Relaxed structures from a DFT study of an ordered monolayer of the phosphonic acid C8H19O3P (R-PO(OH)2 → RPO3H* + ½ H2, R = octyl) on bare Ta(110)

They can include metastable forms, forms that only their symmetry keeps from distorting, and reference structures, such as a clean host or a free molecule. Many lattices were held, and may come from another functional. Learned potentials proposed many of the starting structures, and made any amorphous part.

A slab (16 C, 36 H, 6 O, 2 P and 20 Ta atoms), relaxed in rev-vdW-DF2 with the first 10 atoms held:
80
Lattice="6.6556 5.3786 0 -3.8032 2.6893 0 0 0 42" pbc="T T F"
Ta -1.902 1.345 1
Ta 0.951 1.345 1
Ta 0 4.034 1
Ta 2.852 4.034 1
Ta 1.902 6.723 1
Ta 0 0 3.329
Ta -0.951 2.689 3.329
Ta 1.902 2.689 3.329
Ta 0.951 5.379 3.329
Ta 3.803 5.379 3.329
Ta -1.891 1.349 5.602
Ta 2.844 4.032 5.628
Ta 1.891 6.711 5.628
Ta 0.963 1.349 5.65
Ta 0.007 4.048 5.673
Ta 3.79 5.375 7.759
Ta -0.942 2.66 8.019
Ta 1.883 2.725 8.003
Ta 2.842 8.047 7.98
Ta 0.965 5.448 8.197
O -1.112 2.732 10.073
O 0.171 0.224 10.168
O 1.631 2.355 10.169
O 0.95 5.621 10.298
P -2.295 3.552 10.625
H 5.385 5.66 10.7
O 4.449 5.414 11.047
H 2.269 3.22 11.115
P 4.336 3.884 11.417
O 2.854 3.689 11.855
C -2.048 3.441 12.412
H -0.96 3.62 12.487
H -2.188 2.372 12.656
H 2.546 6.544 12.662
C 1.495 6.315 12.913
H 0.976 2.685 13.038
H 1.462 5.24 13.155
C 1.046 1.656 13.425
H 0.014 1.309 13.61
H 4.741 5.546 13.759
C 4.784 4.486 14.075
H 3.744 4.199 14.316
H -0.901 4.628 14.466
C 1.861 1.661 14.724
H -1.883 3.317 15.123
H 2.9 7.303 15.067
C 1.85 7.064 15.326
H 1.342 3.637 15.439
H 1.858 6.015 15.682
C 1.378 2.6 15.828
H 0.342 2.348 16.123
H 5.15 6.339 16.072
C 5.186 5.298 16.451
H 3.337 2.744 16.729
H 4.145 5.046 16.731
C 2.297 2.539 17.051
H -3.335 2.766 17.398
H -1.495 4.192 17.445
C 6.078 5.241 17.69
H 1.921 4.538 17.791
H 2.28 6.897 18.09
C 1.926 3.5 18.179
H -0.984 1.866 18.402
H 0.89 3.3 18.516
C -1.004 0.829 18.795
H 3.912 3.61 19.022
H 4.598 6.012 19.07
C 2.881 3.409 19.371
H 2.89 2.37 19.749
H 0.926 0.928 19.761
C -0.127 0.742 20.044
H 2.519 5.412 20.159
H 2.695 7.775 20.435
C 2.528 4.366 20.509
H -0.511 2.758 20.789
H 1.528 4.147 20.919
C -0.545 1.714 21.145
H 3.252 4.297 21.336
H -1.577 1.515 21.48
H 0.114 1.639 22.024

A slab (16 C, 36 H, 6 O, 2 P and 20 Ta atoms), relaxed in rev-vdW-DF2 with the first 10 atoms held:
80
Lattice="6.6556 5.3786 0 -3.8032 2.6893 0 0 0 42" pbc="T T F"
Ta -1.902 1.345 1
Ta 0.951 1.345 1
Ta 0 4.034 1
Ta 2.852 4.034 1
Ta 1.902 6.723 1
Ta 0 0 3.329
Ta -0.951 2.689 3.329
Ta 1.902 2.689 3.329
Ta 0.951 5.379 3.329
Ta 3.803 5.379 3.329
Ta 0.938 1.342 5.605
Ta 0.007 4.036 5.615
Ta 2.864 4.039 5.663
Ta 1.903 6.722 5.651
Ta 4.746 6.722 5.663
Ta -3.761 2.689 7.858
Ta 1.805 2.682 7.948
Ta 0.915 5.389 7.854
Ta -0.892 2.702 8.021
Ta 3.819 5.381 8.042
O 4.176 3.896 9.841
O 3.371 6.903 9.895
O -0.984 2.625 10.15
O 1.863 2.818 10.102
H 2.555 5.755 10.732
P 2.987 3.607 10.797
H 1.022 1.7 10.863
P -2.291 2.272 10.856
O 0.816 0.874 11.424
O 2.423 4.969 11.362
H 0.091 4.439 11.899
H 5.131 5.747 12.009
C -0.403 5.353 12.27
C 4.65 6.68 12.341
H 2.423 2.344 12.676
H 3.667 6.409 12.759
H -0.237 2.415 12.943
H 1.351 6.445 12.934
C -1.149 2.005 13.404
C 0.422 6.036 13.36
H -1.709 2.859 13.825
H 3.662 4.2 13.777
H 1.286 4.176 14.026
H 6.401 5.537 14.06
C -0.755 1.033 14.517
C 0.775 5.05 14.474
H -0.157 4.656 14.925
H 4.987 6.018 15.003
H 1.085 2.015 15.093
H 2.591 6.035 15.111
C 0.165 1.635 15.579
C 1.66 5.645 15.568
H -0.321 2.517 16.037
H 1.156 6.522 16.017
H -2.774 2.445 16.209
H 2.509 3.764 16.212
C 0.543 0.635 16.672
C 2.016 4.645 16.667
H 1.083 4.261 17.124
H 6.275 5.628 17.146
H -1.413 4.274 17.288
H 3.848 5.604 17.303
C 1.459 1.208 17.754
C 2.914 5.221 17.76
H 0.976 2.089 18.216
H 2.421 6.1 18.215
H -1.507 2.007 18.375
H 3.754 3.336 18.391
C -1.993 2.883 18.843
C 3.262 4.211 18.853
H -2.926 2.501 19.294
H 2.327 3.827 19.3
H -0.144 3.826 19.53
H 5.103 5.164 19.547
C -1.092 3.44 19.944
C 4.155 4.777 19.957
H -1.58 4.272 20.477
H 3.66 5.61 20.483
H -0.842 2.666 20.687
H 4.403 4.008 20.706

A slab (16 C, 36 H, 6 O, 2 P and 20 Ta atoms), relaxed in rev-vdW-DF2 with the first 10 atoms held:
80
Lattice="6.6556 5.3786 0 -3.8032 2.6893 0 0 0 42" pbc="T T F"
Ta -1.902 1.345 1
Ta 0.951 1.345 1
Ta 0 4.034 1
Ta 2.852 4.034 1
Ta 1.902 6.723 1
Ta 0 0 3.329
Ta -0.951 2.689 3.329
Ta 1.902 2.689 3.329
Ta 0.951 5.379 3.329
Ta 3.803 5.379 3.329
Ta -1.886 1.356 5.626
Ta 0.96 1.353 5.642
Ta -0.015 4.027 5.644
Ta 2.836 4.019 5.629
Ta 1.906 6.723 5.644
Ta 3.83 5.354 7.724
Ta -3.729 2.684 7.987
Ta 0.881 5.393 8.019
Ta -0.918 2.663 8.12
Ta 1.874 2.705 8.061
O 0.931 5.834 10.1
O 2.949 7.44 10.093
O -0.743 2.627 10.213
O 1.791 3.024 10.233
H 2.754 4.246 10.731
P 2.165 6.345 10.853
H -3.11 3.132 11.038
P 0.541 2.616 11.059
O 3.122 5.113 11.118
O 0.795 1.205 11.71
H 0.153 4.662 12.205
H 5.266 5.372 12.306
C 0.284 3.618 12.531
C 1.77 7.019 12.479
H -0.704 3.292 12.907
H 4.68 3.806 12.858
H 3.856 7.3 13.071
H 2.323 3.839 13.246
C 2.903 6.96 13.513
C 1.355 3.458 13.618
H 1.502 2.384 13.831
H 3.065 5.917 13.836
H -0.443 0.811 14.365
H 0.786 5.249 14.705
C 6.367 5.151 14.717
C 0.981 4.18 14.914
H 5.395 4.827 15.142
H 0.023 3.772 15.293
H -2.074 2.826 15.412
H 3.015 4.436 15.609
C -3.035 2.451 15.819
C 2.048 4.065 16.003
H 3.815 6.788 16.141
H 2.213 2.998 16.25
H 0.165 1.642 16.71
C 0.362 0.6 17.032
H 1.494 5.896 17.011
C 1.691 4.838 17.272
H 6.053 5.599 17.425
H 0.737 4.448 17.679
H -1.45 3.697 17.778
H 3.717 5.176 17.956
C -2.408 3.29 18.159
C 2.764 4.779 18.359
H -2.193 2.248 18.462
H 2.965 3.723 18.624
H 0.734 2.445 19.074
H 2.168 6.609 19.338
C 0.954 1.405 19.382
C 2.382 5.561 19.616
H -0.001 0.993 19.759
H 1.435 5.156 20.019
H -0.856 4.517 20.164
H 4.405 5.949 20.333
C -1.816 4.096 20.508
C 3.456 5.526 20.703
H -1.62 3.073 20.868
H 3.659 4.493 21.03
H 1.648 2.006 21.368
H 3.154 6.106 21.588

A slab (8 C, 18 H, 3 O, 1 P and 12 Ta atoms), relaxed in rev-vdW-DF2 with the first 6 atoms held:
42
Lattice="4.754 2.6893 0 -3.8032 2.6893 0 0 0 42" pbc="T T F"
Ta -1.902 1.345 1
Ta 0.951 1.345 1
Ta 0 4.034 1
Ta 0 0 3.329
Ta -0.951 2.689 3.329
Ta 1.902 2.689 3.329
Ta 0.935 1.329 5.648
Ta -1.884 1.367 5.651
Ta -0.001 4.036 5.665
Ta 1.903 2.694 7.733
Ta 0.002 0.002 8.125
Ta -0.944 2.715 8.096
O -0.772 2.652 10.249
O 4.567 2.813 10.213
H 2.007 1.165 10.978
P -0.168 1.442 11.005
O 1.331 1.744 11.452
H 2.578 3.83 12.144
C -1.137 1.261 12.503
H 0.277 4.542 12.799
H -1.091 2.221 13.05
C 4.002 2.775 13.407
H 0.249 0.258 13.845
H 1.986 2.369 14.043
C 2.966 2.574 14.514
H -0.32 3.199 14.939
H 2.843 3.522 15.076
C -0.498 4.141 15.494
H 1.26 0.973 16.005
H 0.456 4.37 16.007
C -1.6 3.919 16.53
H -1.064 1.879 17.031
H 2.001 2.183 17.057
C -1.284 2.83 17.556
H -3.344 2.365 18.009
H -0.356 3.094 18.101
C -2.416 2.606 18.56
H 1.183 0.864 19.092
H 2.82 3.226 19.065
C -2.118 1.5 19.571
H -1.221 1.736 20.166
H 1.798 4.045 20.271

A slab (8 C, 18 H, 3 O, 1 P and 12 Ta atoms), relaxed in rev-vdW-DF2 with the first 6 atoms held:
42
Lattice="4.754 2.6893 0 -3.8032 2.6893 0 0 0 42" pbc="T T F"
Ta -1.902 1.345 1
Ta 0.951 1.345 1
Ta 0 4.034 1
Ta 0 0 3.329
Ta -0.951 2.689 3.329
Ta 1.902 2.689 3.329
Ta 0.012 4.047 5.642
Ta 0.955 1.35 5.661
Ta 2.838 4.016 5.653
Ta -0.945 2.69 7.758
Ta 0 0.013 8.018
Ta 1.915 2.702 8.139
O -3.596 2.727 10.193
O 1.907 2.947 10.257
H -0.521 1.423 10.606
O -1.179 2.184 10.736
P 2.068 4.357 10.844
H -0.429 4.361 12.437
C 1.74 4.382 12.615
H -2.847 2.748 12.904
H 0.263 2.826 12.942
H 2.538 3.799 13.11
C 0.355 3.919 13.079
H 1.768 1.541 14.519
C 0.131 4.297 14.545
H 4.01 2.71 14.65
H -1.27 2.726 15.051
C -1.201 3.83 15.129
H 0.959 3.888 15.159
H 0.25 1.441 16.605
C 2.414 1.561 16.586
H 2.463 2.666 16.657
H -2.743 2.655 17.142
C 1.105 1.072 17.206
H -0.538 3.875 17.187
H -1.252 1.331 18.718
C 0.924 1.503 18.662
H 0.948 2.608 18.718
C -0.371 0.981 19.283
H 1.789 1.152 19.255
H 4.359 2.567 19.278
H -0.486 1.314 20.326

A slab (8 C, 18 H, 3 O, 1 P and 12 Ta atoms), relaxed in rev-vdW-DF2 with the first 6 atoms held:
42
Lattice="4.754 2.6893 0 -3.8032 2.6893 0 0 0 42" pbc="T T F"
Ta -1.902 1.345 1
Ta 0.951 1.345 1
Ta 0 4.034 1
Ta 0 0 3.329
Ta -0.951 2.689 3.329
Ta 1.902 2.689 3.329
Ta 0.967 1.363 5.648
Ta -0.017 4.013 5.65
Ta 2.852 4.033 5.663
Ta 0.95 5.377 7.735
Ta -0.96 2.663 8.088
Ta 1.9 2.692 8.127
O 2.035 2.543 10.218
O -1.115 2.725 10.252
H -0.179 1.474 10.888
P 1.994 1.211 10.983
O 0.482 0.822 11.291
H 0.075 4.36 12.255
C -0.966 4.137 12.554
H -0.929 2.008 13.034
H 2.434 2.378 12.998
C -1.024 2.974 13.559
H -3.177 2.848 13.834
H -0.131 3.043 14.209
C -2.267 2.959 14.451
H 1.443 1.248 14.963
H 2.617 3.555 14.992
C -2.205 1.848 15.5
H 0.424 4.394 15.908
H -1.263 1.947 16.076
C 1.369 4.523 16.471
H 1.606 2.447 17.032
H -3.466 2.822 16.966
C 1.487 3.429 17.532
H -0.63 3.213 17.916
H 2.42 3.583 18.111
C 0.301 3.362 18.495
H 0.186 4.338 19.002
H 0.54 1.265 19.057
C 0.444 2.254 19.538
H -0.426 2.216 20.213
H 1.343 2.406 20.158

A slab (16 C, 36 H, 6 O, 2 P and 28 Ta atoms), relaxed in rev-vdW-DF2 with the first 14 atoms held:
88
Lattice="8.5572 8.0679 0 -3.8032 2.6893 0 0 0 42" pbc="T T F"
Ta -1.902 1.345 1
Ta 0.951 1.345 1
Ta 0 4.034 1
Ta 2.852 4.034 1
Ta 1.902 6.723 1
Ta 4.754 6.723 1
Ta 3.803 9.412 1
Ta 0 0 3.329
Ta -0.951 2.689 3.329
Ta 1.902 2.689 3.329
Ta 0.951 5.379 3.329
Ta 3.803 5.379 3.329
Ta 2.852 8.068 3.329
Ta 5.705 8.068 3.329
Ta 0.012 4.038 5.649
Ta 1.895 6.714 5.637
Ta 4.764 6.739 5.632
Ta 6.647 9.405 5.645
Ta 0.956 1.351 5.66
Ta 2.842 4.007 5.654
Ta 3.806 9.423 5.672
Ta -0.952 2.685 7.768
Ta 3.825 5.338 7.762
Ta 2.816 8.074 7.831
Ta 5.685 8.076 8.049
Ta 1.901 2.644 8.102
Ta 0.995 5.388 8.131
Ta -0.001 0.022 8.15
O 1.272 5.265 10.213
O 5.393 8.034 10.208
O 4.645 10.502 10.25
O 1.852 2.752 10.268
H 6.13 6.641 10.645
O 2.988 8.57 10.758
H -0.972 4.254 10.921
P 4.492 9.103 10.862
P 1.202 3.949 11.004
O -0.309 3.633 11.366
H 4.091 4.062 11.917
H -1.531 1.186 12.249
H 3.459 5.687 12.2
H -2.28 2.742 12.551
C 2.013 4.116 12.6
C 3.452 4.654 12.597
C 4.884 9.166 12.614
C -2.287 1.69 12.879
H 4.801 8.129 12.991
H 1.981 3.111 13.062
H 4.094 9.751 13.119
H 1.365 4.762 13.22
H 2.317 7.27 13.57
H 5.482 6.195 13.889
H 0.243 1.673 13.979
C 3.998 4.618 14.028
C 5.422 5.139 14.221
C -1.884 1.606 14.35
H -0.49 3.252 14.269
H 0.144 6.264 14.402
C -0.501 2.199 14.611
H 3.317 5.192 14.687
H 6.655 8.617 14.683
H -2.635 2.129 14.973
H 4.198 7.727 15.381
H 2.063 2.212 15.689
C 2.051 7.721 15.687
H 3.51 9.323 15.701
H 1.317 3.79 15.965
H 1.994 6.659 15.999
C 3.447 8.257 15.998
C -0.066 2.131 16.074
C 1.315 2.738 16.316
H 5.116 5.563 16.318
H -0.07 1.077 16.414
H -0.812 2.654 16.704
H 5.985 8.193 17.217
H 0.104 5.515 17.387
C 3.818 8.121 17.476
H 5.246 9.768 17.58
H 3.127 4.394 17.689
C 1.763 2.695 17.777
H 3.775 7.053 17.762
C 5.197 8.689 17.807
C 3.135 3.333 17.991
H -2.023 4.333 18.122
H 3.05 8.628 18.09
H 1.011 3.209 18.403
H 5.444 8.562 18.873
H 3.449 3.287 19.046

A slab (16 C, 36 H, 6 O, 2 P and 28 Ta atoms), relaxed in rev-vdW-DF2 with the first 14 atoms held:
88
Lattice="8.5572 8.0679 0 -3.8032 2.6893 0 0 0 42" pbc="T T F"
Ta -1.902 1.345 1
Ta 0.951 1.345 1
Ta 0 4.034 1
Ta 2.852 4.034 1
Ta 1.902 6.723 1
Ta 4.754 6.723 1
Ta 3.803 9.412 1
Ta 0 0 3.329
Ta -0.951 2.689 3.329
Ta 1.902 2.689 3.329
Ta 0.951 5.379 3.329
Ta 3.803 5.379 3.329
Ta 2.852 8.068 3.329
Ta 5.705 8.068 3.329
Ta 0 4.029 5.633
Ta 2.841 4.049 5.638
Ta 1.9 6.729 5.62
Ta 3.793 9.391 5.621
Ta -1.893 1.34 5.66
Ta 0.963 1.366 5.7
Ta 4.748 6.702 5.682
Ta 0.921 5.42 7.784
Ta 8.489 8.052 7.833
Ta -0.94 2.681 7.922
Ta 5.754 7.975 7.941
Ta 2.844 8.053 7.978
Ta 1.895 2.839 8.079
Ta 3.733 5.326 8.151
O -2.378 2.685 9.641
O 1.456 2.5 10.139
O 2.816 8.281 10.2
H -0.991 0.902 10.251
O 4.03 5.514 10.275
O 5.326 7.752 10.413
H 4.37 8.115 10.452
P 1.107 1.112 10.688
P 5.316 6.162 10.778
O -0.425 0.957 11.098
H 0.219 3.749 11.648
H -0.53 5.262 12.142
C -1.866 3.555 12.262
H -1.828 2.468 12.447
C -0.473 4.185 12.386
H 3.763 9.071 12.546
C 5.42 6.089 12.576
H 1.6 7.707 12.847
H 6.652 7.854 12.819
H 1.256 1.301 13.017
H 4.503 6.543 12.995
C 6.689 6.784 13.087
H 2.182 4.076 13.373
C 0.057 3.991 13.808
H 1.467 5.634 13.796
H 0.057 2.909 14.054
C 1.456 4.556 14.055
H 5.27 9.522 14.364
H -0.65 4.452 14.526
C 6.936 6.639 14.586
H -0.313 0.287 14.702
H 3.14 8.256 14.865
C 4.464 9.971 14.979
H 4.039 4.417 15.197
H 6.107 7.1 15.157
C 1.894 4.375 15.51
H 3.33 5.995 15.567
H 1.857 3.297 15.767
C 3.284 4.919 15.833
H -1.589 1.942 16.127
H 1.152 4.863 16.172
H -2.389 3.478 16.478
C 4.836 9.842 16.455
H 4.853 8.772 16.741
C -2.365 2.408 16.767
H 2.026 7.528 17.063
H 7.856 7.623 17.081
C 3.66 4.748 17.307
H 5.075 6.403 17.445
H 3.63 3.672 17.563
C 5.033 5.321 17.655
H 0.204 2.485 17.891
H 2.887 5.229 17.934
C -1.944 2.292 18.232
H -0.614 4.019 18.262
C -0.589 2.944 18.506
H 6.647 9.292 18.519
H 5.274 5.179 18.72
H -2.717 2.756 18.871
H -0.295 2.848 19.562

A slab (16 C, 36 H, 6 O, 2 P and 28 Ta atoms), relaxed in rev-vdW-DF2 with the first 14 atoms held:
88
Lattice="-9.5081 2.6893 0 -0.9508 -5.3786 0 0 0 42" pbc="T T F"
Ta -2.852 -4.034 1
Ta -9.508 -1.345 1
Ta -6.656 -1.345 1
Ta -3.803 -1.345 1
Ta -0.951 -1.345 1
Ta -7.606 1.345 1
Ta -4.754 1.345 1
Ta -7.606 -2.689 3.329
Ta -4.754 -2.689 3.329
Ta -1.902 -2.689 3.329
Ta -8.557 0 3.329
Ta -5.705 0 3.329
Ta -2.852 0 3.329
Ta 0 0 3.329
Ta -2.837 -4.037 5.629
Ta -0.948 -1.321 5.639
Ta -7.627 1.345 5.623
Ta -4.759 1.324 5.624
Ta -3.785 -1.355 5.715
Ta -9.513 -1.324 5.686
Ta -6.647 -1.327 5.662
Ta -7.685 -2.722 7.751
Ta -1.88 -2.682 7.768
Ta -4.835 -2.789 7.922
Ta -5.676 0.036 7.948
Ta -2.773 0.089 8.032
Ta -10.433 -2.655 8.134
Ta -8.507 0.066 8.164
O -5.153 -1.381 9.666
H -3.307 -3.398 10.108
O -2.795 -0.535 10.072
O -10.343 -2.276 10.226
O -8.59 -0.377 10.187
H -7.907 -3.386 10.277
P -3.936 -1.378 10.659
P -9.113 -1.646 10.902
O -3.5 -2.874 10.971
O -7.96 -2.736 11.056
H -4.807 1.225 11.654
H -0.624 -1.888 12.018
C -4.342 -0.806 12.303
H -6.188 0.337 12.307
C -5.106 0.514 12.442
C -9.378 -1.158 12.611
H -1.819 -2.916 12.822
C -0.758 -2.615 12.842
H -4.864 -1.63 12.815
H -3.349 -0.718 12.779
H -8.354 -0.947 12.973
H -9.733 -2.036 13.176
H -6.693 -2.356 13.384
H -1.367 -0.058 13.713
H -4.7 -3.935 13.827
C -4.81 1.121 13.818
H -8.863 1.095 14.121
C -6.649 -3.082 14.216
C -0.405 -1.946 14.175
H -7.691 -3.434 14.352
C -1.307 -0.774 14.558
H -4.886 0.334 14.594
H -2.339 -1.141 14.722
H -9.932 -0.008 14.987
H -7.102 -0.479 15.105
H -5.125 -2.036 15.334
H -2.748 -3.53 15.402
C -6.163 -2.39 15.49
H -10.255 -2.361 15.643
C -0.827 -0.044 15.813
C -7.034 -1.215 15.929
H -8.07 -1.567 16.105
C -2.669 -4.256 16.235
H -6.103 -3.13 16.312
H -2.748 0.756 16.414
H -0.75 -0.765 16.648
H -7.501 1.401 16.814
H -5.49 -0.154 17.007
H -3.156 -1.632 17.117
C -6.521 -0.513 17.188
H -1.135 -3.17 17.3
C -2.161 -3.54 17.488
C -7.406 0.656 17.621
C -3.056 -2.379 17.922
H -8.422 0.31 17.871
H -6.445 -1.249 18.01
H -4.07 -2.733 18.169
H -2.073 -4.272 18.312
H -7 1.169 18.507
H -2.655 -1.864 18.809
